Relaxed structures: I4/mmm Ba3In2O6(001) on Fdd2 Sr3P4(100)

3 cells of Ba3In2O6(001) on 1 of Sr3P4(100), with [1-10] along [001]; the film is strained by −1.6% and −2.4% in the plane and +1.6% along its normal. The learned potential PET-MAD placed the film on the substrate, for up to three pairs of terminations. DFT then relaxed up to 6 Å on each side of the interface, with the rest of the substrate held and the rest of the film rigid, and the same atoms of each slab alone.

The interface (27 Ba, 18 In, 54 O, 28 P and 21 Sr atoms), relaxed in r2SCAN+rVV10:
148
Lattice="5.837 0 0 2.9185 8.6779 0 0 0 71.68" pbc="T T F"
P 2.603 7.118 7.274
P 5.347 0.241 8.417
Sr 5.351 8.123 8.549
Sr 5.458 2.856 9.494
Sr 2.62 6.004 9.896
P 5.632 5.669 10.642
P 0.186 0.192 10.66
P 1.881 1.604 11.076
P 4.3 4.357 11.845
Sr 4.38 1.399 12.896
Sr 7.253 4.29 12.952
Sr 4.444 7.356 12.964
P 4.368 4.319 14.078
P 7.241 7.342 14.235
P 5.782 3.003 15.186
P 5.828 8.658 15.343
Sr 5.815 0 16.495
Sr 2.927 2.921 16.462
Sr 5.845 5.757 16.527
P 2.909 0.02 17.646
P 2.863 5.675 17.803
P 4.322 1.336 18.754
P 7.287 4.359 18.911
Sr 1.467 1.418 20.03
Sr 4.356 4.339 20.062
Sr 7.304 7.26 20.095
P 7.287 4.319 21.214
P 4.322 7.342 21.371
P 2.863 3.003 22.322
P 8.746 8.658 22.479
Sr 2.897 0 23.63
Sr 5.845 2.921 23.598
Sr 2.927 5.757 23.663
P 5.828 0.02 24.781
P 5.782 5.675 24.939
P 1.404 1.336 25.889
P 4.368 4.359 26.047
Sr 4.426 1.357 27.219
Sr 7.257 4.472 27.199
Sr 4.398 7.32 27.465
P 4.379 4.407 28.243
P 7.385 7.236 28.985
P 5.657 3.05 29.433
P 5.853 8.585 29.851
Sr 2.696 2.943 30.11
P 2.514 6.138 30.65
Sr 5.6 0.4 31.344
Sr 5.485 5.664 31.252
P 2.242 2.915 32.699
O 5.361 0.147 33.802
O 5.296 5.87 33.759
Ba 2.462 5.846 34.126
Ba 2.498 0.1 34.247
O 2.726 2.833 34.289
Ba 5.37 2.971 34.367
In 5.391 0.071 35.938
In 5.372 5.879 35.898
O 6.843 7.306 36.247
O 6.849 4.441 36.254
O 3.934 7.324 36.31
O 1.004 1.514 36.366
In 2.486 2.975 36.363
O 3.959 1.492 36.505
O 3.965 4.443 36.467
Ba 2.471 5.907 38.231
Ba 2.473 0.05 38.253
Ba 5.402 2.98 38.293
O 1.019 1.533 40.046
O 3.935 1.534 40.047
O 3.938 4.426 40.046
O 6.853 4.427 40.047
O 3.934 7.319 40.047
O 6.856 7.318 40.046
In 5.395 0.088 40.471
In 2.477 2.981 40.471
In 5.395 5.874 40.471
Ba 2.476 0.089 42.237
Ba 5.394 2.982 42.237
Ba 2.476 5.875 42.237
O 5.393 0.088 42.569
O 2.475 2.981 42.569
O 5.393 5.873 42.569
O 2.475 0.086 44.816
O 5.394 2.978 44.816
O 2.475 5.871 44.816
Ba 5.394 0.089 45.147
Ba 2.476 2.982 45.147
Ba 5.394 5.874 45.147
In 2.475 0.087 46.913
In 5.394 2.98 46.913
In 2.475 5.873 46.913
O 1.017 1.534 47.337
O 3.936 1.533 47.338
O 3.935 4.427 47.337
O 6.855 4.425 47.338
O 3.936 7.318 47.338
O 6.854 7.32 47.337
Ba 5.394 0.088 49.167
Ba 2.475 2.98 49.167
Ba 5.394 5.873 49.167
O 1.016 1.534 50.997
O 3.938 1.533 50.996
O 3.934 4.427 50.997
O 6.856 4.426 50.996
O 3.938 7.318 50.996
O 6.853 7.319 50.997
In 2.477 0.088 51.42
In 5.395 2.981 51.42
In 2.477 5.874 51.42
Ba 5.394 0.089 53.186
Ba 2.476 2.982 53.186
Ba 5.394 5.875 53.186
O 2.475 0.088 53.518
O 5.393 2.981 53.518
O 2.475 5.873 53.518
O 5.394 0.086 55.766
O 2.475 2.978 55.766
O 5.394 5.871 55.766
Ba 2.476 0.089 56.097
Ba 5.394 2.982 56.097
Ba 2.476 5.874 56.097
In 5.394 0.087 57.863
In 2.475 2.98 57.863
In 5.394 5.873 57.863
O 1.018 1.533 58.288
O 3.935 1.534 58.287
O 3.936 4.425 58.288
O 6.854 4.427 58.287
O 3.935 7.32 58.287
O 6.855 7.318 58.288
Ba 2.475 0.087 60.122
Ba 5.394 2.98 60.122
Ba 2.475 5.873 60.122
O 1.02 1.536 61.954
O 3.935 1.534 61.951
O 3.939 4.428 61.954
O 6.854 4.426 61.951
O 3.935 7.319 61.951
O 6.857 7.321 61.954
In 5.398 0.09 62.38
In 2.479 2.983 62.38
In 5.398 5.876 62.38
Ba 2.481 0.089 64.147
Ba 5.399 2.981 64.147
Ba 2.481 5.874 64.147
O 5.397 0.093 64.452
O 2.478 2.986 64.452
O 5.397 5.878 64.452

The strained slab of I4/mmm Ba3In2O6(001) alone (27 Ba, 18 In and 54 O atoms), relaxed in r2SCAN+rVV10:
99
Lattice="5.837 0 0 2.9185 8.6779 0 0 0 44.8" pbc="T T F"
O 5.419 0.136 7.114
O 2.5 3.028 7.114
O 5.419 5.921 7.114
Ba 2.5 0.138 7.419
Ba 5.419 3.031 7.419
Ba 2.5 5.923 7.419
In 5.419 0.137 9.187
In 2.5 3.03 9.187
In 5.419 5.922 9.187
O 1.042 1.581 9.615
O 3.957 1.581 9.615
O 3.961 4.474 9.615
O 6.876 4.474 9.615
O 3.957 7.366 9.615
O 6.879 7.366 9.615
Ba 2.497 0.135 11.445
Ba 5.415 3.028 11.445
Ba 2.497 5.92 11.445
O 1.04 1.58 13.279
O 3.955 1.581 13.281
O 3.959 4.473 13.279
O 6.874 4.474 13.281
O 3.955 7.366 13.281
O 6.877 7.365 13.279
In 5.416 0.135 13.704
In 2.497 3.028 13.704
In 5.416 5.921 13.704
Ba 2.497 0.136 15.47
Ba 5.415 3.029 15.47
Ba 2.497 5.922 15.47
O 5.414 0.135 15.802
O 2.495 3.028 15.802
O 5.414 5.92 15.802
O 2.496 0.133 18.049
O 5.415 3.025 18.049
O 2.496 5.918 18.049
Ba 5.415 0.136 18.38
Ba 2.497 3.029 18.38
Ba 5.415 5.921 18.38
In 2.496 0.134 20.146
In 5.415 3.027 20.146
In 2.496 5.92 20.146
O 1.038 1.581 20.57
O 3.957 1.58 20.571
O 3.956 4.474 20.57
O 6.875 4.472 20.571
O 3.957 7.365 20.571
O 6.875 7.367 20.57
Ba 5.415 0.135 22.4
Ba 2.496 3.027 22.4
Ba 5.415 5.92 22.4
O 1.037 1.581 24.23
O 3.959 1.58 24.229
O 3.955 4.474 24.23
O 6.877 4.473 24.229
O 3.959 7.365 24.229
O 6.874 7.366 24.23
In 2.497 0.135 24.654
In 5.416 3.028 24.654
In 2.497 5.921 24.654
Ba 5.415 0.136 26.419
Ba 2.497 3.029 26.419
Ba 5.415 5.922 26.419
O 2.495 0.135 26.751
O 5.414 3.028 26.751
O 2.495 5.92 26.751
O 5.415 0.133 28.998
O 2.496 3.025 28.998
O 5.415 5.918 28.998
Ba 2.497 0.136 29.33
Ba 5.415 3.029 29.33
Ba 2.497 5.921 29.33
In 5.415 0.134 31.096
In 2.496 3.027 31.096
In 5.415 5.92 31.096
O 1.038 1.58 31.521
O 3.956 1.581 31.52
O 3.957 4.472 31.521
O 6.875 4.474 31.52
O 3.956 7.367 31.52
O 6.875 7.365 31.521
Ba 2.496 0.134 33.355
Ba 5.414 3.027 33.355
Ba 2.496 5.92 33.355
O 1.041 1.583 35.187
O 3.956 1.581 35.184
O 3.959 4.475 35.187
O 6.875 4.473 35.184
O 3.956 7.366 35.184
O 6.878 7.368 35.187
In 5.418 0.137 35.613
In 2.5 3.03 35.613
In 5.418 5.923 35.613
Ba 2.502 0.136 37.38
Ba 5.42 3.028 37.38
Ba 2.502 5.921 37.38
O 5.417 0.14 37.685
O 2.499 3.033 37.685
O 5.417 5.925 37.685
